Relaxed structures from a DFT study of Mn on Si's site in SiC (F-43m)

They can include metastable forms and reference structures, such as a clean host or a free molecule. Learned potentials proposed many of the starting structures, and made any amorphous part.

A periodic cell (C128MnSi127, charge +1, net moment 2 μB), relaxed in r2SCAN:
256
Lattice="-8.7133 8.7133 8.7133 8.7133 -8.7133 8.7133 8.7133 8.7133 -8.7133" pbc="T T T"
C 7.623 7.624 -7.623
Si 8.711 6.537 -6.534
Si 6.534 8.714 -6.535
C 7.622 5.448 -5.444
C 5.443 7.625 -5.444
Si 4.353 4.36 -4.353
Si 8.708 4.359 -4.353
Si 6.533 6.538 -4.354
Si 10.888 6.534 -4.358
Si 4.358 8.718 -4.359
C 3.265 3.27 -3.265
C 7.622 3.269 -3.265
C 5.443 5.448 -3.265
C 9.801 5.445 -3.268
C 3.265 7.625 -3.265
C 7.623 7.625 -3.267
C 5.447 9.804 -3.268
C 3.268 11.983 -3.269
Si 4.353 2.179 -2.175
Si 8.711 2.179 -2.176
Si 2.175 4.355 -2.176
Si 6.533 4.359 -2.175
Si 10.888 4.355 -2.179
Si 4.357 6.537 -2.176
Si 8.711 6.535 -2.178
Si 2.189 8.736 -2.19
Si 6.536 8.714 -2.178
Si 4.364 10.897 -2.183
Si 2.183 13.079 -2.183
C 3.266 1.089 -1.088
C 7.623 1.09 -1.089
C 11.979 1.089 -1.089
C 1.087 3.267 -1.088
C 5.443 3.269 -1.088
C 9.801 3.267 -1.089
C 14.156 3.266 -1.09
C 3.265 5.448 -1.088
C 7.623 5.446 -1.088
C 11.978 5.444 -1.09
C 1.099 7.614 -1.099
C 5.445 7.625 -1.088
C 3.272 9.805 -1.091
C 1.091 11.987 -1.091
Si -0.001 0 0.001
Si 4.355 0 0.001
Si 8.712 0 0.001
Si 13.069 0 0.001
Si 2.178 2.176 0.001
Si 6.534 2.178 0.001
Si 10.89 2.178 0
Si 15.247 2.176 0
Si -0.001 4.35 0.001
Si 4.358 4.354 0.005
Si 8.712 4.357 0.001
Si 13.066 4.354 -0.004
Si 2.189 6.523 0.023
Si 6.536 6.535 0.001
Si 10.888 6.535 0
Mn -0.001 8.713 0.001
Si 4.362 8.713 0.001
Si 2.189 10.904 -0.022
Si -0.001 13.077 0.001
C 3.266 -1.089 1.089
C 7.623 -1.089 1.09
C 11.979 -1.089 1.09
C 1.088 1.089 1.09
C 5.445 1.089 1.09
C 9.802 1.09 1.09
C 14.158 1.089 1.089
C -1.09 3.267 1.089
C 3.268 3.266 1.091
C 7.623 3.267 1.09
C 11.981 3.269 1.089
C 1.091 5.44 1.093
C 5.447 5.444 1.091
C 9.801 5.446 1.089
C -1.101 7.614 1.1
C 3.272 7.621 1.093
C 7.623 7.624 1.09
C 1.099 9.813 1.1
C 5.445 9.802 1.089
C -1.093 11.987 1.093
C 3.265 11.979 1.089
C 1.087 14.159 1.089
Si 13.067 -2.176 2.18
Si 2.177 -0.001 2.179
Si 6.533 -0.001 2.177
Si 10.891 0.001 2.177
Si 0 2.176 2.179
Si 4.358 2.176 2.18
Si 8.713 2.179 2.177
Si 13.071 2.179 2.176
Si 2.183 4.348 2.185
Si -2.178 4.355 2.177
Si 6.536 4.355 2.18
Si 10.892 4.359 2.176
Si 0.022 6.523 2.191
Si 4.364 6.529 2.185
Si 8.713 6.535 2.179
Si -2.191 8.736 2.191
Si 2.189 8.691 2.191
Si 6.536 8.713 2.179
Si -0.024 10.904 2.191
Si 4.357 10.89 2.177
Si -2.185 13.079 2.185
Si 2.175 13.072 2.177
C 11.978 -3.266 3.27
C 1.087 -1.089 3.268
C 5.443 -1.09 3.266
C 9.801 -1.089 3.268
C -1.09 1.089 3.268
C 3.267 1.089 3.269
C 7.623 1.089 3.268
C 11.981 1.09 3.266
C -3.267 3.27 3.266
C 1.089 3.266 3.27
C 5.446 3.266 3.27
C 9.803 3.269 3.266
C -1.09 5.448 3.266
C 3.268 5.444 3.27
C 7.623 5.445 3.269
C -3.267 7.625 3.266
C 1.091 7.621 3.274
C 5.447 7.623 3.27
C -1.093 9.805 3.274
C 3.265 9.802 3.266
C -3.271 11.983 3.27
C 1.087 11.979 3.266
C 5.443 11.979 3.266
C 3.265 14.157 3.266
Si 6.528 -2.184 4.349
Si 10.896 2.184 4.349
Si 10.889 -2.176 4.355
Si -0.001 0 4.357
Si 4.353 -0.005 4.355
Si 8.712 0 4.351
Si -2.177 2.179 4.355
Si 2.178 2.176 4.359
Si 6.536 2.177 4.355
Si -4.355 4.36 4.354
Si 0.003 4.354 4.36
Si 4.358 4.354 4.36
Si 8.717 4.359 4.355
Si -2.178 6.537 4.359
Si 2.183 6.529 4.366
Si 6.536 6.534 4.359
Si -4.36 8.718 4.36
Si -0.001 8.713 4.364
Si 4.358 8.709 4.36
Si -2.185 10.897 4.366
Si 2.175 10.89 4.359
Si 6.533 10.889 4.355
Si 4.353 13.067 4.354
C 5.443 -3.269 5.444
C 9.801 -3.266 5.448
C 3.264 -1.09 5.445
C 7.62 -1.092 5.44
C 1.088 1.089 5.447
C 5.446 1.089 5.448
C 9.804 1.092 5.44
C -1.09 3.269 5.445
C 3.268 3.266 5.448
C 7.624 3.266 5.448
C -3.267 5.448 5.444
C 1.089 5.444 5.448
C 5.446 5.444 5.448
C 9.803 5.448 5.445
C -5.446 7.625 5.445
C -1.09 7.625 5.446
C 3.268 7.623 5.448
C 7.623 7.624 5.447
C -3.27 9.804 5.448
C 1.087 9.802 5.447
C 5.443 9.802 5.445
C 3.265 11.979 5.444
Si 6.528 -4.365 6.53
Si 4.347 -2.184 6.53
Si 8.689 -2.19 6.524
Si 2.175 -0.001 6.535
Si 6.522 -0.023 6.524
Si 0 2.178 6.536
Si 4.354 2.177 6.537
Si 8.735 2.19 6.524
Si -2.177 4.359 6.535
Si 2.178 4.355 6.538
Si 6.536 4.359 6.537
Si -4.356 6.538 6.534
Si 0 6.535 6.538
Si 4.358 6.534 6.538
Si 8.713 6.537 6.535
Si -6.536 8.714 6.536
Si -2.18 8.714 6.538
Si 2.178 8.712 6.538
Si 6.534 8.713 6.536
Si 4.353 10.889 6.535
C 7.623 -7.624 7.624
C 7.62 -3.274 7.622
C 1.088 -1.089 7.624
C 5.439 -1.092 7.622
C -1.09 1.09 7.624
C 3.266 1.089 7.625
C 7.612 1.1 7.614
C -3.267 3.269 7.624
C 1.088 3.267 7.625
C 5.446 3.266 7.625
C -5.446 5.448 7.623
C -1.09 5.446 7.625
C 3.267 5.445 7.625
C 7.623 5.446 7.625
C -7.625 7.624 7.624
C -3.268 7.625 7.625
C 1.088 7.624 7.625
C 5.445 7.624 7.625
Si 6.522 -2.19 8.691
Si -0.001 0 8.714
Si 4.349 0 8.714
Si -2.178 2.179 8.713
Si 2.175 2.179 8.715
Si 6.522 2.19 8.737
Si -4.355 4.359 8.709
Si -0.001 4.357 8.714
Si 4.353 4.359 8.719
Si -6.536 6.537 8.713
Si -2.179 6.535 8.713
Si 2.177 6.535 8.715
Si 6.533 6.537 8.715
C 5.446 -3.266 9.802
C 3.266 -1.089 9.803
C 1.088 1.09 9.803
C 5.439 1.092 9.806
C -1.09 3.267 9.803
C 3.264 3.269 9.804
C -3.27 5.445 9.803
C 1.087 5.446 9.803
C 5.443 5.448 9.804
Si 4.354 -2.176 10.89
Si 2.175 0.001 10.893
Si -0.002 2.178 10.892
Si 4.347 2.184 10.898
Si -2.181 4.355 10.89
Si 2.175 4.359 10.893
Si -4.36 6.534 10.89
Si -0.002 6.535 10.89
C 3.268 -3.266 11.98
C 1.088 -1.089 11.981
C -1.09 1.089 11.981
C 3.264 1.09 11.983
C 1.087 3.269 11.983
C -1.092 5.444 11.979
Si 2.178 -2.176 13.068
Si -0.001 0 13.071
Si 2.175 2.179 13.073
Si -0.006 4.354 13.068
C 1.087 1.089 14.16
C -1.092 3.266 14.158
Si -0.002 2.176 15.248

A periodic cell (C128MnSi127, net moment 3 μB), relaxed in r2SCAN:
256
Lattice="-8.7133 8.7133 8.7133 8.7133 -8.7133 8.7133 8.7133 8.7133 -8.7133" pbc="T T T"
Si 6.545 8.717 -6.545
C 5.451 7.622 -5.451
C 9.798 7.619 -5.452
Si 4.357 4.357 -4.357
Si 6.539 6.532 -4.359
Si 10.89 6.533 -4.359
Si 4.361 8.714 -4.361
C 3.266 3.271 -3.267
C 7.624 3.262 -3.263
C 11.982 3.267 -3.266
C 5.447 5.446 -3.269
C 9.802 5.444 -3.268
C 3.271 7.626 -3.271
C 7.625 7.624 -3.271
C 5.449 9.802 -3.271
C 3.269 11.977 -3.269
Si 4.354 2.18 -2.177
Si 8.713 2.176 -2.175
Si 13.072 2.182 -2.174
Si 2.182 4.37 -2.182
Si 6.535 4.356 -2.179
Si 10.892 4.357 -2.177
Si 4.36 6.539 -2.181
Si 8.713 6.535 -2.18
Si 2.18 8.713 -2.181
Si 6.538 8.714 -2.181
Si 4.359 10.889 -2.18
Si 2.179 13.063 -2.179
C 3.26 1.094 -1.085
C 7.622 1.089 -1.087
C 11.985 1.089 -1.087
C 1.093 3.292 -1.093
C 5.445 3.269 -1.089
C 9.803 3.267 -1.088
C 7.625 5.446 -1.09
C 3.272 5.454 -1.091
C 1.09 7.626 -1.09
C 5.449 7.626 -1.09
C 9.8 7.625 -1.09
C 3.27 9.8 -1.09
C 1.09 11.973 -1.09
C 3.276 14.144 -1.087
C 1.11 16.26 -1.11
Mn -0.001 0 0
Si 4.35 0 0
Si 8.713 0 0
Si 13.076 0 0
Si 2.179 2.206 -0.008
Si 6.532 2.179 0
Si 10.893 2.179 0.001
Si 0 4.371 0
Si 4.362 4.366 -0.001
Si 8.713 4.357 0
Si 2.181 6.539 0
Si 6.538 6.537 0
Si 0 8.713 0
Si 4.36 8.713 0
Si 2.181 10.887 0
Si 0 13.056 0
Si 4.362 13.061 0.002
Si 2.179 15.221 0.008
C 7.622 -1.089 1.087
C 11.985 -1.089 1.088
C 5.441 1.089 1.088
C 9.803 1.089 1.087
C 14.165 1.094 1.086
C 1.11 1.167 1.11
C -1.094 3.292 1.094
C 3.276 3.283 1.088
C 7.623 3.267 1.089
C 11.981 3.269 1.09
C 9.801 5.446 1.09
C 1.09 5.453 1.091
C 5.45 5.451 1.09
C -1.091 7.626 1.091
C 3.27 7.626 1.091
C 7.626 7.625 1.091
C 1.09 9.8 1.091
C 5.449 9.801 1.091
C -1.091 11.973 1.091
C 3.272 11.973 1.091
C 1.093 14.134 1.094
C -1.111 16.259 1.11
Si 8.713 -2.176 2.175
Si 2.168 -0.004 2.168
Si 6.532 0 2.176
Si 10.894 0 2.176
Si -0.009 2.206 2.18
Si 4.353 2.182 2.174
Si 8.712 2.176 2.175
Si 13.072 2.18 2.177
Si -2.183 4.37 2.183
Si 2.179 4.363 2.18
Si 6.534 4.357 2.178
Si 10.891 4.356 2.179
Si -0.001 6.539 2.181
Si 4.359 6.537 2.18
Si 8.713 6.535 2.181
Si -2.181 8.714 2.181
Si 2.18 8.713 2.181
Si 6.538 8.713 2.181
Si 0 10.887 2.181
Si 4.36 10.888 2.181
Si -2.18 13.063 2.18
Si 2.182 13.056 2.183
Si 0.008 15.221 2.18
C 7.624 -3.262 3.264
C 11.982 -3.267 3.266
C 5.442 -1.089 3.264
C 9.804 -1.087 3.264
C -1.086 1.094 3.261
C 3.261 1.091 3.262
C 7.622 1.087 3.264
C 11.984 1.089 3.264
C -3.267 3.271 3.267
C 1.087 3.283 3.276
C 5.444 3.267 3.266
C 9.802 3.262 3.264
C 3.269 5.45 3.27
C 7.623 5.444 3.268
C -1.091 5.454 3.272
C -3.272 7.626 3.272
C 1.09 7.626 3.271
C 5.449 7.624 3.271
C 9.8 7.624 3.272
C -1.091 9.8 3.271
C 3.271 9.801 3.272
C -3.27 11.977 3.27
C 1.09 11.973 3.272
C -1.088 14.144 3.276
C 3.266 14.156 3.267
Si 4.357 -4.357 4.358
Si 8.715 -4.348 4.351
Si 6.533 -2.176 4.354
Si 10.894 -2.175 4.353
Si 0 0 4.35
Si 4.352 -0.001 4.352
Si 8.713 0 4.353
Si -2.178 2.18 4.354
Si 2.174 2.182 4.354
Si 6.532 2.175 4.353
Si 10.893 2.176 4.354
Si 8.711 4.348 4.351
Si -4.358 4.357 4.358
Si -0.002 4.366 4.362
Si 4.356 4.356 4.356
Si -2.181 6.539 4.361
Si 2.179 6.537 4.36
Si 6.536 6.533 4.359
Si 10.887 6.532 4.36
Si -4.362 8.714 4.361
Si 0 8.713 4.361
Si 4.361 8.712 4.362
Si -2.18 10.889 4.36
Si 2.18 10.888 4.361
Si 0.001 13.061 4.362
C 7.625 -5.431 5.437
C 5.444 -3.264 5.444
C 9.804 -3.259 5.441
C 3.264 -1.089 5.443
C 7.623 -1.087 5.443
C 1.087 1.089 5.442
C 5.441 1.087 5.442
C 9.803 1.087 5.443
C -1.09 3.269 5.446
C 3.266 3.267 5.445
C 7.622 3.259 5.441
C -3.27 5.446 5.448
C 5.446 5.442 5.447
C 9.801 5.431 5.437
C 3.27 7.624 5.449
C -3.271 9.802 5.449
C 1.089 5.451 5.45
C -5.452 7.622 5.452
C -1.091 7.626 5.45
C 7.627 7.619 5.453
C 1.09 9.801 5.45
C 5.451 9.805 5.452
Si 8.721 -6.508 6.534
Si 6.534 -4.35 6.534
Si 4.353 -2.176 6.534
Si 8.713 -2.174 6.533
Si 2.175 0 6.532
Si 6.532 0 6.533
Si -0.001 2.179 6.533
Si 4.352 2.175 6.533
Si 8.713 2.174 6.533
Si 6.531 4.343 6.531
Si -2.179 4.356 6.536
Si 2.177 4.357 6.535
Si -4.36 6.532 6.54
Si -0.001 6.537 6.539
Si 4.359 6.533 6.536
Si 8.705 6.508 6.534
Si -6.546 8.717 6.546
Si -2.182 8.714 6.538
Si 2.181 8.713 6.538
Si 6.545 8.709 6.546
C 7.603 -7.546 7.603
C 5.437 -5.431 7.626
C 3.263 -3.262 7.624
C 7.622 -3.26 7.623
C 5.442 -1.087 7.623
C -1.088 1.089 7.623
C 3.263 1.087 7.623
C 7.622 1.087 7.623
C -3.264 3.262 7.624
C 1.088 3.267 7.623
C 5.441 3.259 7.623
C -1.091 5.446 7.625
C 3.268 5.444 7.624
C 7.619 5.421 7.62
C -3.272 7.624 7.626
C 1.09 7.625 7.626
C 5.452 7.619 7.628
Si 6.534 -6.508 8.722
Si 4.351 -4.348 8.715
Si 2.175 -2.176 8.714
Si 6.532 -2.174 8.714
Si 0 0 8.714
Si 4.353 0 8.714
Si -2.176 2.176 8.714
Si 2.175 2.176 8.713
Si 6.532 2.174 8.714
Si 4.351 4.348 8.712
Si 0 4.357 8.714
Si -2.181 6.535 8.714
Si 2.18 6.535 8.713
Si 6.534 6.508 8.705
C 5.441 -3.259 9.804
C 3.263 -1.087 9.804
C 1.087 1.089 9.804
C 5.442 1.087 9.804
C -1.089 3.267 9.804
C 3.263 3.262 9.803
C -3.269 5.444 9.803
C 1.09 5.446 9.802
C 5.437 5.43 9.801
C -5.453 7.619 9.799
Si 4.352 -2.175 10.894
Si 2.175 0 10.895
Si 0 2.179 10.894
Si 4.353 2.176 10.893
Si -2.178 4.357 10.892
Si 2.178 4.356 10.891
Si -4.36 6.533 10.891
Si 4.359 6.532 10.888
C 3.266 -3.267 11.983
C -1.088 1.089 11.985
C 3.264 1.089 11.984
C -3.266 3.267 11.983
C 1.089 3.269 11.982
Si 0 0 13.077
Si -2.174 2.182 13.073
Si 2.177 2.18 13.073
C 1.085 1.094 14.166

A periodic cell (C128MnSi127, charge -1, net moment 4 μB), relaxed in r2SCAN:
256
Lattice="-8.7133 8.7133 8.7133 8.7133 -8.7133 8.7133 8.7133 8.7133 -8.7133" pbc="T T T"
Si 8.712 8.713 -8.713
Si 8.711 6.535 -6.534
Si 6.534 8.713 -6.535
C 7.623 5.449 -5.443
C 5.446 7.625 -5.445
C 7.622 9.802 -5.445
C 5.444 11.978 -5.443
Si 4.358 4.36 -4.356
Si 8.71 4.358 -4.35
Si 6.534 6.535 -4.354
Si 4.356 8.713 -4.356
Si 6.533 10.891 -4.354
C 3.27 3.269 -3.266
C 11.979 3.267 -3.267
C 9.803 5.45 -3.264
C 5.444 5.452 -3.262
C 3.267 7.625 -3.269
C 7.624 7.625 -3.264
C 5.444 9.801 -3.264
C 3.265 11.977 -3.264
C 7.62 3.293 -3.241
Si 4.358 2.179 -2.175
Si 8.71 2.184 -2.176
Si 2.178 4.355 -2.179
Si 6.535 4.369 -2.166
Si 10.892 4.358 -2.176
Si 4.353 6.537 -2.176
Si 8.715 6.538 -2.173
Si 6.534 8.713 -2.174
Si 4.352 10.889 -2.173
Si 2.176 13.068 -2.176
C 3.266 1.09 -1.086
C 7.623 1.091 -1.085
C 11.981 1.088 -1.086
C 1.09 3.264 -1.092
C 5.444 3.273 -1.083
C 9.803 3.27 -1.085
C 14.157 3.262 -1.094
C 3.265 5.446 -1.088
C 7.624 5.456 -1.078
C 5.442 7.626 -1.085
C 3.261 9.802 -1.086
C 5.444 11.97 -1.078
C 3.265 14.156 -1.085
Si 4.356 0 0
Si 8.711 0 0
Si 13.07 0 0
Si 2.178 2.178 0
Si 6.534 2.181 0.001
Si 10.891 2.179 0.001
Si 4.353 4.358 0.002
Si 8.715 4.362 0.003
Si 13.071 4.354 0
Si 2.17 6.534 0
Si 6.534 6.541 0.006
Si 4.349 8.713 0.004
Si 2.164 10.887 0.005
Si 6.534 10.886 0.006
Si 4.352 13.065 0.003
C 3.267 -1.089 1.09
C 7.622 -1.09 1.09
C 11.98 -1.089 1.09
C 16.335 -1.088 1.089
C 1.088 1.089 1.09
C 5.446 1.09 1.09
C 9.801 1.089 1.09
C 14.159 1.088 1.089
C 3.267 3.265 1.091
C 7.624 3.271 1.091
C 11.98 3.264 1.089
C 1.092 5.435 1.089
C 5.442 5.45 1.092
C 9.807 5.449 1.091
C 3.258 7.625 1.091
C 7.626 7.627 1.093
C 1.069 9.801 1.091
C 5.442 9.799 1.093
C 3.261 11.978 1.091
C 1.088 14.162 1.089
Si 4.356 -2.178 2.179
Si 8.712 -2.178 2.179
Si 13.07 -2.179 2.178
Si 2.177 0 2.179
Si 6.534 0 2.179
Si 10.891 0 2.179
Si -0.002 2.179 2.178
Si 4.356 2.179 2.179
Si 8.712 2.178 2.179
Si 13.07 2.179 2.179
Si -2.179 4.355 2.179
Si 2.176 4.355 2.177
Si 6.534 4.36 2.179
Si 10.892 4.355 2.18
Si -0.023 6.53 2.169
Si 4.349 6.538 2.179
Si 8.719 6.538 2.179
Mn -2.179 8.713 2.179
Si 2.158 8.713 2.179
Si 6.534 8.713 2.179
Si -0.023 10.897 2.189
Si 4.349 10.888 2.179
Si -2.179 13.071 2.179
Si 2.176 13.072 2.18
C 3.268 -3.265 3.267
C 11.98 -3.264 3.268
C 1.087 -1.089 3.268
C 5.446 -1.09 3.267
C 9.801 -1.089 3.267
C 3.267 1.089 3.267
C 7.622 1.09 3.267
C 11.98 1.089 3.268
C 1.088 3.264 3.268
C 5.444 3.271 3.267
C 9.8 3.265 3.267
C -1.092 5.433 3.274
C 3.261 5.449 3.267
C 7.626 5.45 3.266
C 11.975 5.435 3.269
C 1.069 7.625 3.267
C 5.442 7.627 3.265
C 3.258 9.801 3.267
C -3.267 11.994 3.274
C 1.093 11.992 3.269
C 5.442 11.977 3.266
C -3.3 7.539 3.353
C -1.059 9.888 3.353
Si 2.178 -2.178 4.357
Si 6.534 -2.181 4.357
Si 10.891 -2.179 4.356
Si -0.002 0 4.357
Si 4.356 0 4.357
Si 8.711 0 4.357
Si 2.177 2.179 4.356
Si 6.533 2.181 4.357
Si 10.89 2.178 4.357
Si -4.356 4.355 4.363
Si -0.003 4.354 4.358
Si 4.352 4.362 4.354
Si 8.714 4.358 4.355
Si -2.183 6.518 4.374
Si 2.164 6.54 4.353
Si 6.534 6.541 4.351
Si -4.336 8.703 4.362
Si -0.023 8.723 4.362
Si 4.349 8.714 4.354
Si -2.176 10.909 4.374
Si 2.17 10.892 4.358
Si 6.534 10.886 4.351
Si 4.353 13.068 4.355
C 5.444 -3.273 5.441
C 9.803 -3.27 5.442
C 3.266 -1.09 5.443
C 7.623 -1.091 5.443
C 1.087 1.088 5.444
C 5.444 1.091 5.443
C 9.802 1.09 5.443
C 3.265 3.27 5.442
C 7.624 3.273 5.441
C 1.085 5.445 5.447
C 9.803 5.446 5.446
C 5.444 5.456 5.436
C 3.261 7.625 5.443
C 7.626 7.626 5.442
C 5.442 9.8 5.442
C -1.089 3.262 5.451
C -3.266 5.42 5.472
C -5.451 7.623 5.457
C -1.092 7.618 5.459
C -3.267 9.809 5.459
C 1.093 9.803 5.457
Si 6.534 -4.369 6.523
Si 4.358 -2.179 6.532
Si 8.71 -2.184 6.534
Si 2.179 0.002 6.534
Si 6.534 0 6.534
Si 10.889 -0.002 6.534
Si 0.001 2.176 6.537
Si 4.357 2.184 6.534
Si 8.71 2.179 6.532
Si -2.18 4.344 6.548
Si 2.176 4.358 6.534
Si 6.533 4.369 6.523
Si -4.356 6.529 6.537
Si -0.004 6.535 6.538
Si 4.352 6.538 6.53
Si 8.714 6.537 6.534
Si -6.535 8.712 6.537
Si -2.179 8.713 6.537
Si 2.176 8.715 6.537
Si 6.534 8.713 6.532
Si 4.354 10.89 6.534
C 3.27 -3.268 7.624
C 7.62 -3.293 7.599
C 1.094 -1.088 7.627
C 5.446 -1.095 7.612
C 9.806 -1.09 7.614
C -1.088 1.087 7.629
C 3.262 1.09 7.614
C 7.621 1.095 7.612
C 1.089 3.267 7.625
C 5.448 3.293 7.599
C 9.798 3.268 7.624
C -1.089 5.441 7.63
C 3.265 5.45 7.622
C 7.624 5.452 7.62
C -7.626 7.625 7.627
C -3.269 7.622 7.628
C 1.088 7.624 7.628
C 5.444 7.625 7.622
Si 6.534 -6.535 8.711
Si 8.71 -4.358 8.708
Si 2.191 -2.174 8.718
Si 6.537 -2.195 8.697
Si 0.006 0 8.717
Si 4.377 0.01 8.709
Si 8.691 -0.01 8.709
Si 2.185 2.179 8.713
Si 6.53 2.195 8.697
Si 0.001 4.355 8.716
Si 4.357 4.358 8.708
Si 8.71 4.36 8.714
Si -6.537 6.535 8.715
Si -2.18 6.533 8.714
Si 2.177 6.536 8.714
Si 6.533 6.535 8.711
C 7.654 -1.174 9.718
C 5.413 1.174 9.718
C 7.623 -5.449 9.801
C 5.446 -3.28 9.797
C 3.285 -1.088 9.804
C 1.097 1.088 9.804
C -1.088 3.264 9.805
C 3.262 3.278 9.802
C 7.621 3.28 9.797
C -3.269 5.443 9.804
C 1.087 5.448 9.804
C 5.444 5.449 9.801
Si 4.377 -2.183 10.902
Si 2.197 0 10.892
Si 0.006 2.175 10.892
Si 4.377 2.183 10.882
Si -2.179 4.353 10.892
Si 2.179 4.358 10.891
C 1.097 -1.088 11.98
C -1.088 1.086 11.978
C 3.286 1.088 11.98
C 1.094 3.265 11.98
C -1.089 5.443 11.98
Si 2.185 -2.179 13.071
Si 0.006 0 13.067
Si 2.191 2.174 13.066
Si 0.002 4.352 13.068
C -1.09 3.257 14.149
C 1.094 1.088 14.157
Si 0.002 2.176 15.244
C -1.089 1.088 16.335
